Relaxed structures from a DFT study of these cases:
- an inhibitor layer of benzotriazole (bound by benzotriazole → C6H5N3*) on bare Mo(110)
- a full inhibitor layer of benzotriazole (bound by benzotriazole → C6H5N3*) on bare Mo(110)

They can include metastable forms and reference structures, such as a clean host or a free molecule. Learned potentials proposed many of the starting structures, and made any amorphous part.

A slab (C30H25Mo88N15), relaxed in r2SCAN+rVV10 with the first 44 atoms held:
158
Lattice="12.9631 0 0 -6.1003 11.8623 0 0 0 27.5" pbc="T T F"
Mo 6.482 0 6
Mo 9.15 0.539 6
Mo 11.819 1.078 6
Mo 1.525 1.618 6
Mo 4.194 2.157 6
Mo 6.863 2.696 6
Mo 9.532 3.235 6
Mo -0.762 3.774 6
Mo 1.906 4.314 6
Mo 4.575 4.853 6
Mo 7.244 5.392 6
Mo -3.05 5.931 6
Mo -0.381 6.47 6
Mo 2.288 7.01 6
Mo 4.957 7.549 6
Mo 7.625 8.088 6
Mo -2.669 8.627 6
Mo 0 9.166 6
Mo 2.669 9.706 6
Mo 5.338 10.245 6
Mo -4.957 10.784 6
Mo -2.288 11.323 6
Mo 0 0 8.223
Mo 2.669 0.539 8.223
Mo 5.338 1.078 8.223
Mo 8.007 1.618 8.223
Mo 10.676 2.157 8.223
Mo 0.381 2.696 8.223
Mo 3.05 3.235 8.223
Mo 5.719 3.774 8.223
Mo 8.388 4.314 8.223
Mo -1.906 4.853 8.223
Mo 0.763 5.392 8.223
Mo 3.431 5.931 8.223
Mo 6.1 6.47 8.223
Mo 8.769 7.01 8.223
Mo -1.525 7.549 8.223
Mo 1.144 8.088 8.223
Mo 3.813 8.627 8.223
Mo 6.482 9.166 8.223
Mo -3.813 9.706 8.223
Mo -1.144 10.245 8.223
Mo 1.525 10.784 8.223
Mo 4.194 11.323 8.223
Mo 9.177 0.553 10.439
Mo 4.176 2.194 10.445
Mo 6.869 2.719 10.423
Mo 1.926 4.34 10.42
Mo 4.559 4.874 10.426
Mo 7.26 5.372 10.406
Mo -0.353 6.449 10.441
Mo -0.037 9.145 10.449
Mo 2.646 9.713 10.424
Mo -4.986 10.779 10.422
Mo 0.378 11.831 10.405
Mo 11.797 1.086 10.48
Mo 1.521 1.623 10.458
Mo 9.531 3.251 10.513
Mo -0.762 3.771 10.499
Mo 9.903 5.922 10.476
Mo 2.287 7.042 10.474
Mo 4.97 7.559 10.451
Mo 7.63 8.088 10.507
Mo -2.659 8.622 10.461
Mo 5.322 10.224 10.45
Mo -2.315 11.29 10.474
Mo 5.322 1.049 12.461
Mo 1.454 10.81 12.484
Mo 7.915 1.652 12.554
Mo 0.506 2.741 12.571
Mo 3.422 5.893 12.612
Mo 6.173 6.375 12.605
Mo 8.702 6.904 12.644
Mo -1.491 7.58 12.63
Mo 4.055 11.306 12.622
Mo 6.851 11.824 12.622
Mo 2.673 0.478 12.695
Mo 3.104 3.217 12.655
Mo 5.772 3.835 12.69
Mo -1.795 4.844 12.702
Mo 0.779 5.425 12.673
Mo 1.097 8.057 12.658
Mo 3.7 8.764 12.734
Mo 6.464 9.157 12.698
Mo -3.923 9.747 12.699
Mo 8.52 4.297 12.819
Mo -1.188 10.302 12.847
Mo 10.753 2.009 12.891
N 4.644 7.222 13.741
N -2.459 8.951 13.803
N -0.497 1.587 13.901
N 7.213 3.127 13.935
N 10.059 3.868 14.099
N 4.465 3.323 14.317
N 10.041 0.596 14.437
N -0.477 5.172 14.406
N 2.319 8.635 14.414
N 7.826 9.25 14.381
N 7.182 1.936 14.616
C 4.626 1.951 14.622
N 0.021 0.629 14.725
H 9.099 0.851 14.738
C 5.91 1.322 14.671
N 4.149 6.309 14.661
N -2.384 7.894 14.659
H 2.037 9.565 14.713
H -0.608 6.092 14.831
C -0.161 11.735 14.782
C 3.414 1.186 14.884
H 7.607 9.997 15.042
C -2.606 11.645 15.034
H 4.423 3.996 15.082
C 8.068 8.024 15.064
C -1.326 10.982 15.065
H 0.812 11.324 15.054
C -3.603 7.41 15.165
H 2.547 1.716 15.269
N 10.183 3.422 15.312
H -3.459 11.119 15.444
C 10.71 0.037 15.54
C -0.398 4.203 15.453
C 12.116 0.014 15.637
C 2.445 7.877 15.593
H -1.232 10.032 15.58
H 1.668 4.589 15.745
C 3.332 6.785 15.696
C 7.004 7.468 15.81
H 6.053 7.988 15.775
C -1.541 3.491 15.921
C 9.471 6.252 15.965
C 0.81 4.046 16.126
H -2.508 5.817 16.063
H 2.778 11.333 16.486
C 8.406 5.714 16.644
C 7.155 6.337 16.58
H 0.965 9.043 16.605
C 3.862 11.291 16.552
C 1.664 8.216 16.703
C 6.611 11.225 16.723
H -5.272 11.288 16.818
C 3.405 6.093 16.912
H 4.102 5.265 16.977
C 11.539 2.751 17.113
H 6.312 5.951 17.138
H 8.552 4.813 17.227
C 0.914 3.264 17.268
H 10.652 2.239 17.466
C 4.465 10.62 17.607
C 5.853 10.579 17.688
C -0.221 2.637 17.779
H 1.87 3.172 17.771
C 1.742 7.513 17.894
C 2.623 6.44 18
H 3.852 10.129 18.353
H 6.342 10.068 18.509
H -0.161 2.041 18.681
H 1.115 7.796 18.731
H 2.697 5.879 18.923

A slab (C36H30Mo88N18), relaxed in r2SCAN+rVV10 with the first 44 atoms held:
172
Lattice="12.9631 0 0 -6.1003 11.8623 0 0 0 27.5" pbc="T T F"
Mo 6.482 0 6
Mo 9.15 0.539 6
Mo 11.819 1.078 6
Mo 1.525 1.618 6
Mo 4.194 2.157 6
Mo 6.863 2.696 6
Mo 9.532 3.235 6
Mo -0.762 3.774 6
Mo 1.906 4.314 6
Mo 4.575 4.853 6
Mo 7.244 5.392 6
Mo -3.05 5.931 6
Mo -0.381 6.47 6
Mo 2.288 7.01 6
Mo 4.957 7.549 6
Mo 7.625 8.088 6
Mo -2.669 8.627 6
Mo 0 9.166 6
Mo 2.669 9.706 6
Mo 5.338 10.245 6
Mo -4.957 10.784 6
Mo -2.288 11.323 6
Mo 0 0 8.223
Mo 2.669 0.539 8.223
Mo 5.338 1.078 8.223
Mo 8.007 1.618 8.223
Mo 10.676 2.157 8.223
Mo 0.381 2.696 8.223
Mo 3.05 3.235 8.223
Mo 5.719 3.774 8.223
Mo 8.388 4.314 8.223
Mo -1.906 4.853 8.223
Mo 0.763 5.392 8.223
Mo 3.431 5.931 8.223
Mo 6.1 6.47 8.223
Mo 8.769 7.01 8.223
Mo -1.525 7.549 8.223
Mo 1.144 8.088 8.223
Mo 3.813 8.627 8.223
Mo 6.482 9.166 8.223
Mo -3.813 9.706 8.223
Mo -1.144 10.245 8.223
Mo 1.525 10.784 8.223
Mo 4.194 11.323 8.223
Mo 1.5 1.613 10.431
Mo 4.197 2.189 10.434
Mo 1.915 4.345 10.431
Mo 7.247 5.357 10.442
Mo 9.887 5.926 10.432
Mo -0.387 6.429 10.403
Mo -2.643 8.634 10.42
Mo 2.656 9.661 10.389
Mo -4.956 10.805 10.406
Mo 0.384 11.859 10.438
Mo 9.141 0.522 10.465
Mo 11.786 1.077 10.483
Mo 6.864 2.67 10.458
Mo 9.519 3.228 10.481
Mo -0.786 3.749 10.457
Mo 4.595 4.872 10.489
Mo 2.325 7.036 10.477
Mo 4.978 7.542 10.53
Mo 7.662 8.118 10.494
Mo -0.021 9.155 10.455
Mo 5.342 10.199 10.468
Mo -2.291 11.35 10.497
Mo 2.939 3.28 12.518
Mo 8.852 7.035 12.519
Mo 1.549 10.704 12.548
Mo 0.023 0.044 12.613
Mo 2.61 0.552 12.648
Mo 7.901 1.585 12.615
Mo 0.339 2.796 12.631
Mo 0.736 5.467 12.566
Mo -1.414 7.504 12.595
Mo 1.174 7.973 12.632
Mo -1.123 10.288 12.615
Mo 4.103 11.202 12.581
Mo 5.819 3.776 12.722
Mo 8.427 4.251 12.658
Mo -1.931 4.824 12.666
Mo 6.205 6.526 12.711
Mo 6.594 9.223 12.728
Mo 5.11 1.228 12.771
Mo 10.628 1.953 12.828
Mo 3.433 5.764 12.842
Mo -3.882 9.826 12.757
Mo 3.761 8.709 12.948
N -0.656 1.581 13.882
N 5.079 5.351 13.914
N 7.282 0.156 14.01
N -0.427 4.453 13.974
N 5.717 7.952 14.037
N -2.953 8.376 13.99
N -1.572 8.824 14.025
N -0.174 11.633 14.086
N 9.993 0.536 14.378
N 3.735 1.118 14.449
N 2.734 4.364 14.447
N 9.753 4.654 14.355
N 2.148 8.582 14.447
N 7.887 9.706 14.529
H 8.996 0.523 14.595
H 1.748 4.422 14.697
N 5.599 4.37 14.722
N 4.644 8.351 14.724
N -0.094 0.736 14.78
H 9.512 5.558 14.768
H 1.742 9.47 14.753
H 3.312 1.944 14.869
H 7.484 10.521 14.977
N -0.342 4.168 15.247
C -3.524 8.052 15.239
C 10.134 3.821 15.447
C -0.767 11.451 15.36
C 4.107 0.243 15.495
C 8.254 8.749 15.492
C 10.616 0.133 15.569
C 2.562 7.888 15.622
C 3.379 4.02 15.655
C 3.946 7.674 15.724
C 12.005 0.213 15.753
H 8.107 3.332 15.82
C 4.779 3.942 15.764
C -1.478 3.735 15.904
H -1.993 6.734 15.969
C 9.115 3.258 16.216
C -2.957 7.191 16.174
H 0.7 10.176 16.285
C -0.262 10.665 16.386
H 2.654 11.401 16.435
H 0.645 7.641 16.544
C 1.714 7.485 16.643
C 3.728 11.452 16.589
C 3.364 0.069 16.657
H 1.532 3.723 16.662
C 7.573 8.489 16.679
H 2.432 0.611 16.758
C 2.608 3.645 16.76
C 4.484 6.999 16.818
C 5.362 3.46 16.937
H 5.547 6.795 16.859
H 6.637 8.995 16.879
H 6.442 3.424 16.995
C 6.457 11.625 16.954
H -5.435 11.702 17.085
C -1.26 3.156 17.175
C 9.366 2.669 17.442
C 9.323 6.952 17.36
H -0.238 3.096 17.528
C -1.012 10.494 17.543
C 8.106 7.59 17.597
C -2.252 11.116 17.671
C 3.628 6.605 17.835
C 2.258 6.851 17.758
C 4.289 10.992 17.771
C 10.674 2.647 17.934
C 3.195 3.182 17.927
H 8.554 2.241 18.018
C 4.58 3.073 18.013
C 5.663 11.087 17.958
H 9.736 6.267 18.09
H -0.63 9.868 18.34
H 7.565 7.389 18.515
H 3.654 10.562 18.537
H 1.603 6.508 18.55
H -2.837 10.975 18.572
H 4.029 6.066 18.685
H 2.569 2.891 18.763
H 10.888 2.191 18.892
H 5.049 2.696 18.914
H 6.121 10.734 18.875

A slab (C12H10Mo88N6), relaxed in r2SCAN+rVV10 with the first 44 atoms held:
116
Lattice="12.9631 0 0 -6.1003 11.8623 0 0 0 27.5" pbc="T T F"
Mo 6.482 0 6
Mo 9.15 0.539 6
Mo 11.819 1.078 6
Mo 1.525 1.618 6
Mo 4.194 2.157 6
Mo 6.863 2.696 6
Mo 9.532 3.235 6
Mo -0.762 3.774 6
Mo 1.906 4.314 6
Mo 4.575 4.853 6
Mo 7.244 5.392 6
Mo -3.05 5.931 6
Mo -0.381 6.47 6
Mo 2.288 7.01 6
Mo 4.957 7.549 6
Mo 7.625 8.088 6
Mo -2.669 8.627 6
Mo 0 9.166 6
Mo 2.669 9.706 6
Mo 5.338 10.245 6
Mo -4.957 10.784 6
Mo -2.288 11.323 6
Mo 0 0 8.223
Mo 2.669 0.539 8.223
Mo 5.338 1.078 8.223
Mo 8.007 1.618 8.223
Mo 10.676 2.157 8.223
Mo 0.381 2.696 8.223
Mo 3.05 3.235 8.223
Mo 5.719 3.774 8.223
Mo 8.388 4.314 8.223
Mo -1.906 4.853 8.223
Mo 0.763 5.392 8.223
Mo 3.431 5.931 8.223
Mo 6.1 6.47 8.223
Mo 8.769 7.01 8.223
Mo -1.525 7.549 8.223
Mo 1.144 8.088 8.223
Mo 3.813 8.627 8.223
Mo 6.482 9.166 8.223
Mo -3.813 9.706 8.223
Mo -1.144 10.245 8.223
Mo 1.525 10.784 8.223
Mo 4.194 11.323 8.223
Mo 6.503 0.015 10.429
Mo 1.507 1.628 10.427
Mo 9.547 3.23 10.434
Mo 7.245 5.357 10.442
Mo 2.304 7.03 10.434
Mo 4.921 7.58 10.447
Mo -2.316 11.353 10.437
Mo 9.181 0.545 10.465
Mo 11.833 1.08 10.456
Mo 4.184 2.161 10.486
Mo 6.889 2.692 10.463
Mo -0.774 3.779 10.461
Mo 1.92 4.314 10.478
Mo 4.574 4.837 10.457
Mo -3.046 5.931 10.489
Mo -0.338 6.46 10.451
Mo 7.642 8.106 10.46
Mo -2.656 8.612 10.456
Mo 0.02 9.134 10.464
Mo 2.658 9.717 10.469
Mo 5.323 10.25 10.457
Mo -4.959 10.797 10.466
Mo 6.126 6.532 12.456
Mo -1.065 10.318 12.453
Mo 0.031 0.014 12.584
Mo 8.048 1.692 12.585
Mo 10.653 2.188 12.607
Mo 0.369 2.667 12.59
Mo 2.945 3.16 12.636
Mo -1.916 4.853 12.577
Mo 0.733 5.411 12.571
Mo 8.743 7.015 12.649
Mo 1.598 10.869 12.594
Mo 4.23 11.359 12.596
Mo 2.738 0.499 12.747
Mo 5.422 1.116 12.707
Mo 8.303 4.357 12.735
Mo 3.384 5.9 12.672
Mo 1.097 8.117 12.704
Mo 3.837 8.597 12.708
Mo 6.483 9.215 12.745
Mo -3.777 9.69 12.664
Mo 5.699 3.778 12.762
Mo -1.488 7.548 12.77
N 4.093 4.246 13.926
N -3.035 8.087 13.922
N 6.77 4.79 14.375
N -0.373 8.564 14.356
C -0.049 11.026 14.493
C 6.178 6.093 14.601
C 7.035 7.255 14.578
C -0.93 9.875 14.59
N 3.759 5.371 14.682
C 4.755 6.342 14.693
N -3.36 9.201 14.69
C -2.346 10.157 14.691
H 1.016 10.795 14.727
C 5.599 0.507 14.865
H 8.078 7.046 14.852
C 4.231 7.701 14.899
C 6.545 8.596 14.883
C -2.839 11.527 14.903
C 4.195 0.737 14.996
C 5.131 8.795 14.988
H 6.783 4.225 15.223
H -0.362 7.992 15.201
H 6.292 1.167 15.374
H 3.865 1.677 15.423
H 3.266 7.761 15.388
H 7.229 9.292 15.355
H 4.777 9.725 15.415
H -3.79 11.614 15.417
